Relaxed structures: amorphous SiO2/HfO2 with an oxide layer of 75% Ba and 25% Pr

Each slab has the added oxide between SiO2 below and HfO2 above. Learned potentials melted, quenched and relaxed it. DFT then relaxed only its middle, for up to 12 steps.

A slab (Ba6Hf24O105Pr2Si24), relaxed in r2SCAN:
161
Lattice="10.5 0 0 0 10.5 0 0 0 30" pbc="T T F"
O 7.549 8.555 5.367
O 9.002 6.321 5.548
O 10.416 8.448 5.504
O 5.518 10.246 5.711
O 6.22 2.295 5.899
Si 8.935 7.883 5.908
O 3.552 1.296 6.008
O 8.865 1.651 6.092
O 2.268 9.375 6.12
O 0.997 1.225 6.237
O 2.024 6.709 6.161
O 0.493 4.634 6.307
Si 5.123 1.172 6.389
O 8.237 4.099 6.358
Si 1.264 8.144 6.407
Si 6.49 9.203 6.446
Si 2.34 0.419 6.643
Si 7.66 2.62 6.611
Si 9.44 5.14 6.577
Si 1.809 5.321 7.027
Si 10.136 1.412 7.062
O 3.163 4.462 7.329
O 5.609 8.139 7.301
O 8.773 8.165 7.517
O 7.305 10.165 7.494
O 9.89 0.076 7.94
O 5.156 1.197 8.027
O 0.75 8.021 7.957
O 10.246 2.674 8.09
O 9.471 5.821 8.054
O 7.465 2.416 8.215
Si 8.641 9.618 8.219
O 2.434 0.303 8.252
O 1.423 5.681 8.58
O 5.323 3.706 8.727
Si 4.047 4.688 8.721
O 4.529 6.225 8.733
Si 0.167 6.698 8.753
Si 5.025 7.752 8.777
Si 6.013 2.256 8.924
O 3.753 8.69 9.194
Si 2.926 10.032 9.579
Si 0.222 2.601 9.69
O 1.822 2.155 9.822
O 8.296 9.526 9.795
O 6.183 7.906 9.883
O 3.271 4.444 10.109
O 10.12 7.037 10.21
O 6.155 1.786 10.444
O 1.633 9.645 10.445
O 3.952 0.39 10.498
O 0.59 4.01 10.522
O 9.784 1.714 10.646
Si 2.15 3.48 10.737
Si 7.18 8.838 10.745
Si 5.283 0.721 11.314
O 6.22 9.891 11.572
Si 9.585 7.417 11.693
O 7.985 7.838 11.735
Si 1.253 9.554 12.029
O 10.378 8.712 12.146
O 2.708 3.121 12.204
Si 9.879 1.409 12.297
O 0.761 0.525 12.57
O 4.868 1.456 12.69
O 9.794 6.198 12.715
O 8.486 0.849 12.803
O 2.427 8.961 12.907
O 10.184 2.761 13.138
Si 4.025 2.823 13.189
O 4.988 4.082 13.345
Ba 3.789 6.794 13.474
Ba 7.665 3.428 13.732
O 1.554 5.567 14.088
Si 0.042 6.149 14.207
Ba 7.046 10.126 14.532
O 3.282 2.437 14.568
Pr 1.054 3.317 14.812
O 10.293 7.524 14.999
O 4.774 8.958 15.002
O 9.726 4.984 15.065
Ba 2.566 10.323 15.128
O 6.739 1.941 15.423
O 4.449 6.328 15.855
Ba 4.855 3.882 16.244
O 1.405 1.81 16.616
Pr 8.822 6.702 16.633
Hf 4.846 7.996 16.702
O 6.955 8.256 16.799
O 7.362 4.93 17.068
O 3.026 8.913 17.254
Ba 7.211 1.617 17.867
O 8.565 9.991 18.446
O 2.905 3.561 18.498
O 0.346 6.836 18.531
O 5.619 10.063 18.532
Hf 1.584 1.842 18.568
O 0.325 3.512 18.661
O 5.659 3.578 18.725
O 5.564 6.95 18.665
O 0.842 10.348 18.716
O 2.903 6.694 18.751
Hf 1.814 8.49 18.792
O 8.161 6.921 18.855
Hf 6.845 5.266 18.957
Hf 7.115 8.7 18.986
Hf 1.76 5.108 19.168
O 3.329 1.375 19.603
O 8.647 1.63 20.034
O 8.448 4.814 20.09
Hf 9.728 10.351 20.096
Hf 4.353 3.258 20.159
O 3.261 8.783 20.159
Hf 4.592 10.396 20.219
Hf 9.681 3.257 20.323
Hf 4.312 6.864 20.279
Hf 9.64 6.938 20.264
O 0.636 1.683 20.633
O 3.191 5.019 20.58
O 0.545 8.5 20.606
O 8.528 8.684 20.569
O 5.614 1.635 20.731
O 0.468 5.201 20.728
O 5.696 5.236 20.715
O 5.789 8.596 20.708
O 9.85 3.383 22.348
O 9.85 6.875 22.347
O 9.853 10.375 22.347
O 4.597 3.38 22.357
O 4.599 6.877 22.357
O 4.603 10.376 22.355
O 1.877 3.371 22.549
O 1.88 10.372 22.546
O 7.127 10.374 22.548
O 7.124 3.375 22.552
O 1.877 6.871 22.551
O 7.126 6.874 22.553
Hf 0.767 1.621 22.831
Hf 6.014 1.624 22.841
Hf 0.764 5.122 22.834
Hf 6.012 5.125 22.842
Hf 0.767 8.62 22.832
Hf 6.015 8.625 22.84
Hf 3.348 3.37 23.941
Hf 8.602 3.375 23.935
Hf 3.349 6.87 23.941
Hf 8.603 6.873 23.936
Hf 3.35 10.37 23.939
Hf 8.603 10.373 23.933
O 4.645 1.624 24.312
O 9.897 1.627 24.301
O 4.643 5.125 24.316
O 9.896 5.127 24.308
O 4.645 8.623 24.312
O 9.897 8.623 24.303
O 2.203 1.619 24.363
O 7.458 1.623 24.362
O 2.202 5.119 24.364
O 7.455 5.124 24.366
O 2.203 8.622 24.363
O 7.457 8.626 24.363

A slab (Ba6Hf24O105Pr2Si24), relaxed in r2SCAN:
161
Lattice="10.5 0 0 0 10.5 0 0 0 29" pbc="T T F"
O 5.884 4.93 5.003
O 6.747 2.186 5.089
O 7.482 9.965 5.155
O 4.007 6.961 5.288
O 6.456 7.503 5.301
O 4.28 2.982 5.452
O 2.08 8.963 5.496
O 2.395 1.121 5.571
O 1.597 6.34 5.625
Si 5.82 3.424 5.659
O 1.711 3.65 5.655
Si 5.43 6.338 5.731
Si 7.099 0.85 5.956
Si 2.645 7.499 5.977
O 8.898 7.745 6.014
Si 7.484 8.54 5.967
Si 2.865 2.581 6.092
O 9.919 5.189 6.075
Si 1.023 4.974 6.266
Si 1.762 10.338 6.326
O 0.201 0.15 6.655
O 5.765 0.5 6.855
Si 9.241 6.435 6.904
O 8.332 1.097 6.976
O 6.34 3.605 7.2
O 5.428 6.012 7.346
O 7.07 8.876 7.515
O 7.943 5.783 7.595
O 2.886 7.628 7.582
O 3.097 2.569 7.692
Si 9.657 0.679 7.786
O 2.472 10.2 7.77
O 1.308 4.886 7.868
Si 6.574 5.019 7.983
O 10.321 6.966 8.025
Si 6.027 9.979 8.106
Si 3.154 8.936 8.504
O 10.076 2.051 8.58
O 4.735 9.194 8.634
Si 0.451 5.745 8.941
O 9.484 10.029 8.888
Si 3.021 2.745 9.322
O 6.585 0.21 9.401
O 9.989 4.587 9.604
O 6.597 4.937 9.585
Si 10.445 3.002 9.796
O 3.741 4.138 9.78
O 2.547 8.621 9.926
O 1.535 2.894 9.955
O 3.68 1.496 10.127
O 1.28 6.318 10.178
O 6.514 2.432 10.405
Si 9.362 9.505 10.433
O 9.079 7.945 10.561
Si 2.368 7.306 10.823
Si 6.552 3.956 10.9
O 3.815 6.563 10.922
Si 6.844 0.874 10.993
Ba 6.453 7.926 11.005
O 9.719 2.442 11.109
Si 3.822 4.904 11.233
O 0.262 9.954 11.172
O 8.098 10.253 11.166
O 5.429 0.282 11.704
Si 3.904 0.961 11.677
O 7.896 4.164 11.818
O 5.326 4.558 11.771
O 2.821 10.265 11.963
O 1.726 7.924 12.184
Si 8.686 2.782 12.329
O 2.656 4.735 12.271
Si 1.377 9.6 12.289
O 7.556 1.641 12.496
Ba 9.504 6.296 12.485
O 3.715 2.012 12.852
O 7.308 7.242 13.095
O 9.603 3.058 13.602
O 0.866 9.79 13.774
Pr 1.86 3.274 13.88
O 0.674 5.299 14.482
Ba 1.971 7.495 14.863
Ba 9.443 0.584 15.001
Ba 5.086 1.126 15.284
Ba 6.278 7.391 15.309
O 3.237 2.763 15.666
Pr 9.633 4.226 15.804
O 0.65 2.455 15.911
O 7.814 2.499 16.048
O 3.526 9.44 16.008
O 7.703 9.589 16.18
O 3.666 6.342 16.3
O 8.163 5.974 16.381
Hf 2.174 2.518 17.269
O 1.1 0.473 17.646
O 1.023 4.567 17.609
Hf 2.73 9.681 17.71
O 1.619 7.771 17.822
O 6.24 0.793 17.865
O 3.564 1.06 17.91
Hf 2.741 5.852 17.871
Hf 7.467 2.497 17.95
O 6.301 4.256 17.974
O 6.78 7.72 18.06
Hf 7.672 9.71 18.091
O 3.428 3.974 18.157
Hf 7.723 5.779 18.256
O 8.912 3.933 18.372
O 8.802 1.028 18.517
O 9.494 9.141 18.875
O 4.133 9.301 19.133
O 9.457 6.258 19.221
Hf 0.07 0.573 19.336
O 4.139 6.199 19.283
Hf 0.098 4.417 19.389
Hf 0.338 7.757 19.425
Hf 4.973 0.852 19.494
Hf 4.957 4.123 19.521
Hf 5.409 7.759 19.538
O 0.845 2.491 19.617
O 6.508 2.482 19.901
O 1.416 5.959 19.915
O 1.357 9.526 19.942
O 6.57 9.556 19.949
O 6.576 5.983 20.007
O 4.007 2.455 20.078
O 0.163 0.758 21.578
O 5.414 0.756 21.58
O 0.159 4.246 21.588
O 5.41 4.245 21.582
O 0.161 7.744 21.577
O 5.412 7.746 21.575
O 2.687 0.749 21.768
O 7.938 0.752 21.776
O 2.684 4.245 21.782
O 7.935 4.249 21.785
O 2.683 7.742 21.766
O 7.935 7.75 21.773
Hf 1.568 2.496 22.068
Hf 6.819 2.499 22.07
Hf 1.567 5.993 22.067
Hf 6.819 5.998 22.064
Hf 1.572 9.496 22.055
Hf 6.822 9.5 22.063
Hf 4.153 0.745 23.159
Hf 9.407 0.749 23.162
Hf 4.155 4.243 23.165
Hf 9.403 4.248 23.171
Hf 4.152 7.743 23.154
Hf 9.403 7.749 23.16
O 0.195 2.495 23.541
O 5.443 2.497 23.539
O 0.194 6 23.538
O 5.443 5.997 23.531
O 0.195 9.5 23.522
O 5.443 9.497 23.526
O 3.004 2.491 23.594
O 8.256 2.498 23.598
O 3.005 5.998 23.59
O 8.254 6.004 23.593
O 3.005 9.493 23.58
O 8.256 9.499 23.591

A slab (Ba6Hf24O105Pr2Si24), relaxed in r2SCAN:
161
Lattice="10.5 0 0 0 10.5 0 0 0 30" pbc="T T F"
O 0.84 8.941 5.348
O 9.098 7.178 5.59
O 3.725 9.862 5.611
O 5.346 7.885 5.667
O 6.382 10.398 5.801
O 1.665 0.791 5.914
O 8.989 4.465 5.852
O 8.192 1.866 6.007
O 4.191 5.452 6.043
O 2.261 3.598 6.079
O 6.791 5.821 6.067
Si 9.937 8.491 6.127
Si 2.143 9.735 6.052
Si 5.168 9.394 6.234
O 8.937 9.77 6.216
Si 8.383 5.905 6.337
Si 7.77 0.373 6.515
Si 5.375 6.476 6.465
Si 1.586 2.216 6.677
Si 9.028 3.075 6.704
O 0.037 2.566 6.883
Si 2.922 4.879 6.871
O 1.899 6.135 7.11
O 2.336 8.826 7.413
O 10.449 7.977 7.581
Si 1.474 7.513 7.889
O 5.347 9.317 7.863
O 8.534 5.994 7.962
O 7.542 0.557 8.111
O 2.355 1.893 8.063
O 5.153 6.781 8.062
O 8.458 3.424 8.202
O 3.437 4.273 8.302
Si 5.214 8.133 8.978
Si 2.932 2.97 9.117
Si 8.52 4.809 9.072
O 1.708 7.233 9.468
Si 7.464 0.65 9.737
O 3.891 8.577 9.795
O 4.163 2.356 9.862
O 9.894 4.79 9.943
O 7.225 5.107 9.922
O 6.255 7.646 10.143
O 5.914 0.542 10.195
O 1.756 3.439 10.16
O 7.983 2.084 10.307
Si 2.571 8.075 10.547
O 8.184 10.018 10.675
Si 6.817 6.311 10.928
Si 4.908 1.51 10.975
Si 0.462 4.058 10.957
O 1.59 9.262 11.101
O 10.151 2.778 11.605
O 3.897 0.558 11.781
Si 8.583 2.455 11.773
O 5.68 5.404 11.759
O 3.053 7.261 11.871
O 5.526 2.623 11.967
O 7.875 6.735 12.031
O 0.88 4.991 12.184
Si 8.312 10.076 12.335
O 7.799 3.75 12.411
Si 6.169 4.013 12.528
Si 0.924 9.525 12.555
O 9.851 9.55 12.608
O 8.365 1.174 12.719
O 1.71 0.277 13.244
Si 3.379 0.254 13.273
Si 2.85 7.746 13.43
O 7.369 9.338 13.363
O 1.269 8.208 13.508
Ba 9.742 6.274 13.616
O 3.71 9.166 13.636
Ba 2.814 4.104 13.851
Ba 5.967 7.231 13.946
O 5.65 4.241 14.01
O 3.88 1.324 14.319
O 3.321 6.657 14.446
Pr 5.543 2.525 15.705
O 7.632 1.657 15.839
O 1.804 3.256 15.851
O 7.307 7.183 16.045
Ba 8.299 9.718 16.181
Ba 2.194 0.838 16.392
O 9.668 4.495 16.561
O 9.999 7.499 16.754
O 7.194 4.246 16.954
O 9.986 0.961 17.14
Hf 8.622 2.751 17.116
O 4.497 4.015 17.082
O 4.768 0.836 17.224
Hf 8.371 6.007 17.198
Pr 1.212 4.182 17.774
Ba 5.144 7.781 18.138
O 1.759 6.43 18.537
Hf 0.255 7.832 18.541
Hf 5.628 4.283 18.623
O 1.495 9.605 18.628
O 1.771 2.06 18.682
O 7.061 2.438 18.688
O 6.904 6.01 18.679
O 6.683 9.82 18.712
O 9.697 2.768 18.893
Hf 5.491 0.996 19.044
O 9.357 6.467 19.048
Hf 0.034 0.796 19.093
O 9.453 9.357 19.128
O 4.324 5.599 19.387
O 4.565 2.811 19.629
O 3.854 0.438 20.094
O 3.789 8.02 20.223
Hf 2.725 6.212 20.317
Hf 2.781 2.364 20.377
Hf 2.513 9.481 20.423
Hf 7.846 9.707 20.357
Hf 8.241 2.753 20.464
Hf 7.963 5.93 20.463
O 9.135 0.897 20.56
O 1.986 4.258 20.581
O 6.667 4.304 20.758
O 9.212 4.415 20.828
O 1.23 7.809 20.817
O 7.107 7.839 20.836
O 1.361 0.795 20.883
O 6.609 0.825 20.887
O 2.578 2.565 22.522
O 7.826 2.577 22.513
O 2.579 6.071 22.52
O 7.829 6.063 22.513
O 2.576 9.568 22.521
O 7.824 9.564 22.512
O 0.052 2.57 22.708
O 5.3 2.57 22.708
O 0.055 6.071 22.712
O 5.303 6.068 22.706
O 0.05 9.57 22.707
O 5.298 9.57 22.709
Hf 1.169 0.819 23.003
Hf 6.415 0.82 22.996
Hf 1.172 4.319 23.004
Hf 6.423 4.319 22.999
Hf 1.171 7.82 23.006
Hf 6.418 7.819 22.995
Hf 3.837 2.567 24.104
Hf 9.084 2.569 24.097
Hf 3.84 6.067 24.102
Hf 9.084 6.067 24.099
Hf 3.834 9.567 24.104
Hf 9.082 9.567 24.096
O 2.543 0.818 24.475
O 4.986 0.819 24.528
O 7.792 0.82 24.461
O 10.233 0.819 24.525
O 2.548 4.321 24.474
O 4.99 4.318 24.526
O 7.795 4.321 24.474
O 10.237 4.317 24.527
O 2.546 7.821 24.477
O 4.988 7.817 24.525
O 7.794 7.816 24.465
O 10.234 7.82 24.529

A slab (Ba6Hf24O105Pr2Si24), relaxed in r2SCAN:
161
Lattice="10.5 0 0 0 10.5 0 0 0 30" pbc="T T F"
O 9.739 0.756 5.324
O 1.187 9.284 5.454
O 8.251 6.157 5.736
O 9.006 8.667 5.652
O 8.738 3.546 5.751
Si 10.173 9.781 5.91
O 2.245 6.961 6.111
O 3.973 8.956 6.053
O 6.047 0.08 6.169
Si 9.345 2.083 6.235
O 5.645 2.652 6.261
O 3.972 4.904 6.26
O 6.487 8.022 6.322
Si 2.411 8.58 6.325
Si 8.047 7.609 6.449
Si 8.325 4.835 6.673
Si 5.438 9.182 6.728
O 3.032 2.526 6.778
O 0.265 2.458 6.901
Si 4.377 3.445 6.892
Si 6.451 1.424 6.973
Si 2.793 5.747 7.039
O 8.058 1.578 7.095
Si 1.647 2.975 7.533
O 1.712 4.614 7.511
O 6.914 4.845 7.519
O 10.213 9.863 7.531
O 9.506 5.06 7.785
O 2.159 9.079 7.861
O 8.411 7.379 8.058
O 3.34 6.514 8.352
O 5.422 9.258 8.371
O 5.941 1.275 8.505
O 4.755 3.789 8.452
O 0.404 7.352 8.455
Si 0.667 8.96 8.475
Si 9.608 6.411 8.683
Si 6.05 4.673 8.9
O 1.731 2.239 8.962
Si 5.373 0.053 9.419
O 5.655 6.1 9.491
Si 4.098 6.372 9.737
O 9.897 3.431 9.87
O 7.211 4.083 9.904
O 0.602 9.249 10.054
O 4.038 0.253 10.206
O 9.27 5.933 10.186
Si 0.705 2.549 10.312
Si 8.722 4.38 10.467
O 6.615 10.458 10.505
O 4.019 7.758 10.562
O 10.487 1.141 10.724
O 3.544 5.217 10.77
Si 10.379 10.13 11.228
O 8.866 9.552 11.388
O 1.392 3.154 11.645
Si 7.303 9.768 11.743
O 6.447 8.338 11.943
O 8.615 4.255 12.042
Si 4.849 7.91 11.953
Ba 1.593 7.425 12.175
Si 4.058 4.986 12.328
Ba 3.131 0.756 12.444
O 5.077 6.309 12.524
O 4.822 3.581 12.637
O 0.701 9.859 12.569
O 3.965 8.696 12.973
O 7.254 0.017 13.177
O 2.826 5.148 13.313
O 0.216 5.794 13.436
Si 8.426 4.03 13.622
Hf 1.21 3.845 13.747
O 7.118 3.112 13.803
Si 5.535 3.003 14.035
O 5.278 1.376 14.16
O 9.744 3.288 14.186
O 1.821 2.111 14.3
O 8.082 5.451 14.349
Pr 6.568 7.328 14.32
O 8.694 8.2 14.443
Si 6.522 0.351 14.645
Ba 10.025 0.44 14.754
Hf 9.735 6.659 14.873
O 5.959 9.413 15.182
O 4.981 3.758 15.323
O 7.543 0.988 15.678
O 1.599 4.465 15.848
O 0.833 7.222 15.939
O 3.705 7.874 16.273
O 1.444 10.146 16.272
O 6.104 6.748 16.489
Pr 4.053 5.403 16.7
Ba 2.617 1.828 16.806
O 9.216 6.028 16.834
O 4.839 0.452 17.081
Hf 1.883 8.505 17.146
Hf 5.098 9.053 17.096
Hf 0.72 5.447 17.29
Ba 6.461 2.105 17.917
Hf 7.59 6.547 17.853
O 2.309 6.291 18.004
O 3.916 3.708 18.418
O 6.695 8.52 18.37
O 0.184 3.971 18.515
O 6.868 4.813 18.475
O 0.371 8.524 18.502
O 3.489 9.105 18.575
O 8.241 6.768 19.745
O 2.375 1.359 19.752
O 4.898 1.315 20.022
Hf 3.663 2.865 20.217
O 0.477 6.305 20.21
Hf 3.516 10.295 20.201
Hf 0.129 4.417 20.401
Ba 3.294 6.556 20.447
Hf 0.035 8.246 20.379
Hf 6.935 8.357 20.433
Hf 6.929 5.067 20.48
O 5.817 6.692 20.471
O 1.814 9.126 20.933
O 8.783 9.158 20.91
O 5.245 9.309 20.949
O 2.004 4.052 20.961
O 5.268 4.074 20.951
O 8.717 4.185 20.961
O 0.031 2.647 22.616
O 3.555 2.648 22.619
O 7.043 2.646 22.622
O 0.045 7.898 22.614
O 3.565 7.9 22.611
O 7.055 7.897 22.617
O 0.048 5.173 22.814
O 3.553 5.175 22.815
O 7.049 5.176 22.82
O 0.046 10.426 22.807
O 3.551 10.427 22.805
O 7.049 10.427 22.814
Hf 1.798 4.067 23.099
Hf 5.301 4.062 23.108
Hf 8.795 4.061 23.105
Hf 1.8 9.316 23.091
Hf 5.302 9.312 23.095
Hf 8.797 9.312 23.098
Hf 0.042 1.399 24.199
Hf 3.547 1.398 24.2
Hf 7.045 1.399 24.207
Hf 0.051 6.651 24.2
Hf 3.556 6.653 24.199
Hf 7.054 6.652 24.206
O 1.796 0.258 24.617
O 5.293 0.252 24.623
O 8.798 0.253 24.625
O 1.79 2.697 24.566
O 5.295 2.695 24.584
O 8.789 2.696 24.583
O 1.802 5.511 24.623
O 5.301 5.507 24.631
O 8.804 5.505 24.629
O 5.306 7.949 24.575
O 8.802 7.948 24.577
O 1.806 7.951 24.563

A slab (Ba6Hf24O105Pr2Si24), relaxed in r2SCAN:
161
Lattice="10.5 0 0 0 10.5 0 0 0 29" pbc="T T F"
O 0.157 7.94 5.032
O 8.508 2.124 5.065
O 2.84 7.321 5.115
O 8 7.351 5.075
O 0.565 1.267 5.219
O 2.162 9.77 5.229
O 5.884 2.443 5.304
O 5.411 6.386 5.28
O 3.276 1.653 5.436
O 7.429 4.682 5.433
O 9.048 9.944 5.43
Si 1.643 8.293 5.612
Si 9.534 1 5.698
Si 7.337 3.072 5.738
Si 9.2 8.319 5.682
Si 1.981 0.748 5.844
Si 6.974 6.236 5.751
Si 3.934 6.487 5.974
O 3.195 5.057 6.199
Si 4.66 1.943 6.254
O 4.979 0.571 7.07
O 1.437 8.235 7.209
O 9.583 1.3 7.301
O 7.467 2.858 7.346
O 4.41 3.12 7.343
O 9.196 7.953 7.284
O 7.012 6.582 7.352
O 4.149 7.168 7.416
O 1.915 0.639 7.49
Si 3.121 4.091 7.487
O 1.792 3.168 7.619
O 7.395 0.229 7.916
Si 8.22 1.629 8.104
Si 5.835 0.018 8.323
Si 8.152 7.243 8.313
O 5.446 8.982 8.436
Si 1.863 1.843 8.582
Si 4.486 7.765 8.848
Si 1.549 7.859 8.762
O 3.31 4.685 8.993
O 8.953 5.996 9.033
O 1.04 6.323 9.054
O 3.013 8.139 9.409
O 8.58 2.331 9.502
O 0.611 1.786 9.601
O 3.096 2.103 9.615
O 7.638 8.073 9.601
O 0.579 8.824 9.648
O 5.445 0.67 9.728
Si 10.266 5.825 9.951
O 5.305 6.94 9.988
Si 3.746 3.595 10.192
Si 9.933 2.647 10.291
O 5.333 3.608 10.336
O 10.282 4.243 10.452
Si 6.54 7.699 10.791
Si 5.912 0.225 11.219
O 7.497 0.572 11.179
O 10.29 6.886 11.247
Si 0.238 8.49 11.19
O 5.938 9.085 11.391
O 9.502 9.476 11.604
O 9.766 1.805 11.705
O 3.112 3.82 11.661
Si 8.844 0.434 11.994
O 7.088 6.798 11.997
O 1.464 8.847 12.18
Ba 2.408 1.254 12.298
Pr 5.895 4.537 12.291
O 5.036 0.85 12.367
O 7.378 3.024 12.963
O 8.658 0.417 13.572
Pr 8.499 8.103 13.94
Si 1.686 8.766 13.868
Hf 8.997 2.592 14.017
O 0.499 2.31 14.096
Ba 1.575 4.856 14.226
O 4.65 4.945 14.347
O 2.289 7.35 14.281
O 2.546 10.059 14.3
O 9.331 4.507 14.461
O 0.175 8.964 14.46
Ba 5.959 0.675 14.752
O 9.783 6.801 15.358
O 7.407 9.273 15.468
O 7.13 6.793 15.636
Si 5.209 4.239 15.663
O 8.383 1.896 15.818
O 4.624 2.688 15.833
O 6.825 4.1 15.766
Ba 0.448 0.536 15.924
Hf 8.434 5.321 16.007
Ba 3.981 7.369 16.215
O 1.468 5.851 16.869
Hf 0.198 7.435 16.991
O 4.591 4.925 17.051
Hf 7.326 8.171 17.152
O 1.75 8.722 17.433
O 5.581 9.228 17.425
O 9.24 9.121 17.536
O 9.05 4.147 17.642
Hf 7.947 2.444 17.651
O 2.233 3.298 17.676
O 8.871 6.633 17.746
Hf 4.177 2.851 17.811
O 6.127 3.301 18.276
O 6.267 6.756 18.275
O 9.621 1.456 18.415
O 4.125 1.056 18.528
O 7.171 0.827 18.57
Hf 2.018 5.084 18.686
O 3.285 6.649 18.916
Hf 5.647 5.191 19.137
O 0.557 6.734 19.093
Hf 5.513 10.204 19.11
Hf 8.988 10.221 19.191
Hf 9.303 5.363 19.283
Hf 2.127 8.216 19.316
Ba 1.499 1.533 19.382
O 3.829 4.104 19.611
O 0.402 4.168 19.737
O 7.494 4.609 19.828
O 3.79 9.244 19.815
O 7.328 9.157 19.757
O 0.388 9.482 19.797
O 2.116 0.192 21.414
O 5.613 0.199 21.411
O 9.11 0.195 21.412
O 2.115 5.443 21.415
O 9.114 5.444 21.41
O 5.612 5.45 21.413
O 2.113 2.914 21.607
O 5.612 2.922 21.605
O 9.114 2.917 21.607
O 2.113 8.164 21.608
O 5.613 8.172 21.612
O 9.113 8.167 21.602
Hf 0.364 4.031 21.896
Hf 3.862 4.035 21.896
Hf 7.363 4.036 21.894
Hf 0.363 9.281 21.894
Hf 3.861 9.284 21.898
Hf 7.364 9.286 21.895
Hf 2.112 1.445 22.998
Hf 5.612 1.449 22.995
Hf 9.111 1.446 22.997
Hf 2.112 6.695 23
Hf 5.612 6.698 23
Hf 9.112 6.697 22.994
O 0.361 0.151 23.365
O 3.864 0.153 23.372
O 7.363 0.154 23.369
O 0.362 2.593 23.426
O 3.862 2.595 23.422
O 7.362 2.596 23.42
O 0.363 5.401 23.368
O 3.864 5.403 23.371
O 7.363 5.404 23.368
O 0.36 7.844 23.423
O 3.86 7.844 23.427
O 7.366 7.846 23.422

A slab (Ba6Hf24O105Pr2Si24), relaxed in r2SCAN:
161
Lattice="10.5 0 0 0 10.5 0 0 0 30" pbc="T T F"
O 2.934 7.616 5.251
O 2.021 5.082 5.404
O 2.283 10.496 5.619
O 10.009 3.853 5.77
O 4.697 5.555 5.809
Si 3.159 6.142 5.935
O 1.854 2.555 6.024
O 7.084 4.106 6.025
Si 2.674 8.983 6.133
Si 1.091 3.98 6.203
O 6.705 0.15 6.383
Si 2.622 1.268 6.603
O 4.266 1.364 6.59
Si 8.585 3.684 6.616
O 9.384 10.019 6.58
Si 6.032 5.204 6.699
O 4.204 9.258 6.71
Si 5.177 0.056 6.99
O 8.49 2.088 6.96
O 6.965 6.523 6.952
O 1.292 8.655 6.964
Si 8.154 0.487 7.111
O 9.471 7.399 7.183
Si 10.236 8.835 7.375
O 2.877 6.383 7.522
O 1.141 4.42 7.769
O 8.774 4.814 7.796
Si 8.352 6.4 7.815
O 2.164 1.002 8.162
O 5.543 4.683 8.173
Si 2.068 5.465 8.585
O 5.476 10.496 8.553
O 8.065 0.122 8.689
O 10.206 9.215 8.956
O 8.68 6.73 9.411
O 3.183 4.704 9.46
O 0.972 6.321 9.477
Si 6.732 10.386 9.592
Si 4.824 4.717 9.662
Si 2.178 1.061 9.799
Si 10.083 6.696 10.287
O 6.643 8.946 10.324
O 3.672 1.104 10.437
O 1.349 2.336 10.398
O 5.204 3.244 10.394
Si 0.023 9.58 10.439
O 1.537 10.192 10.463
O 5.371 5.824 10.616
O 7.034 0.998 10.788
O 9.494 0.142 10.992
O 10.455 8.1 11.118
Si 4.377 2.244 11.372
O 9.744 5.656 11.454
Si 8.188 0.532 11.877
Si 1.58 2.89 11.943
Si 6.697 8.492 11.915
Ba 7.238 4.744 11.968
O 3.186 3.108 12.061
O 1.075 4.328 12.373
O 7.439 7.177 12.362
O 5.171 1.66 12.649
O 5.233 8.636 12.59
O 7.597 9.73 12.601
O 1.016 1.77 12.939
Ba 2.108 8.621 12.937
O 8.803 1.565 12.963
Si 10.425 5.331 12.964
O 0.596 6.625 13.626
O 0.016 10.021 13.649
Si 10.245 1.092 13.748
O 9.207 4.662 13.751
Si 4.739 1.216 14.214
Si 4.948 8.759 14.238
O 4.069 10.187 14.181
Ba 3.673 4.828 14.421
Ba 8.887 8.22 14.475
O 3.957 7.538 14.554
O 3.638 2.209 14.807
O 6.078 1.098 15.072
O 6.287 8.902 15.133
O 10.167 1.694 15.231
O 6.204 4.079 15.425
O 1.528 4.145 15.454
Pr 8.497 3.472 15.744
Pr 1.785 2.223 16.266
Ba 0.858 6.333 16.541
Ba 6.277 6.657 16.721
O 9.672 8.296 16.801
Hf 6.047 10.475 16.813
O 9.011 5.274 16.853
Hf 5.607 3.319 17.241
O 4.136 4.772 17.21
O 4.602 9.152 17.171
O 7.249 1.888 17.306
O 4.581 1.422 17.5
O 7.575 9.855 17.909
O 6.902 4.456 18.097
O 1.985 2.882 18.547
O 2.426 6.817 18.585
Hf 9.152 8.483 18.637
O 9.583 3.135 18.678
O 9.978 10.486 18.75
O 10.187 6.513 18.815
Hf 8.476 1.306 18.858
O 5.001 6.914 18.94
O 7.692 6.98 18.925
Hf 3.638 8.614 18.856
Hf 8.672 5.052 18.955
O 2.476 10.299 19.001
Hf 3.511 1.638 19.218
Hf 3.9 5.266 19.208
O 4.777 3.408 19.396
O 5.223 9.353 19.879
O 0.202 8.515 20.137
Hf 0.693 3.255 20.238
O 7.28 1.113 20.326
Hf 1.108 6.713 20.253
O 2.304 4.887 20.427
Hf 6.345 7.579 20.387
Hf 0.66 10.43 20.459
O 1.997 1.617 20.685
O 7.612 4.336 20.727
O 10.161 4.953 20.727
O 2.889 8.032 20.71
O 7.742 8.943 20.75
O 9.947 1.617 20.769
O 4.607 1.398 20.864
O 4.843 5.458 21.299
Hf 5.913 3.454 21.501
Hf 5.97 10.444 21.528
O 7.375 6.705 21.94
O 5.367 8.243 22.16
O 1.84 10.052 22.159
O 1.475 3.407 22.284
O 1.694 6.667 22.298
O 9.851 10.027 22.282
Hf 3.051 1.415 22.42
O 6.73 2.007 22.543
Hf 8.69 5.095 22.538
O 9.736 6.885 22.536
Hf 8.657 1.272 22.573
O 4.099 3.233 22.573
Hf 2.994 5.028 22.598
Hf 3.282 8.452 22.607
O 9.345 3.191 22.777
O 4.278 10.376 22.845
Hf 8.353 8.395 22.943
O 7.35 10.188 22.941
O 6.781 4.608 23.318
Hf 5.907 6.472 23.397
O 3.912 6.618 23.659
Hf 0.658 10.125 23.871
Hf 0.482 3.24 23.978
Hf 0.597 6.778 23.997
O 1.87 1.457 24.083
O 1.951 8.503 24.237
O 9.866 1.275 24.265
O 1.863 4.882 24.306
O 9.887 5.066 24.318
O 7.183 7.598 24.348
O 9.924 8.535 24.422
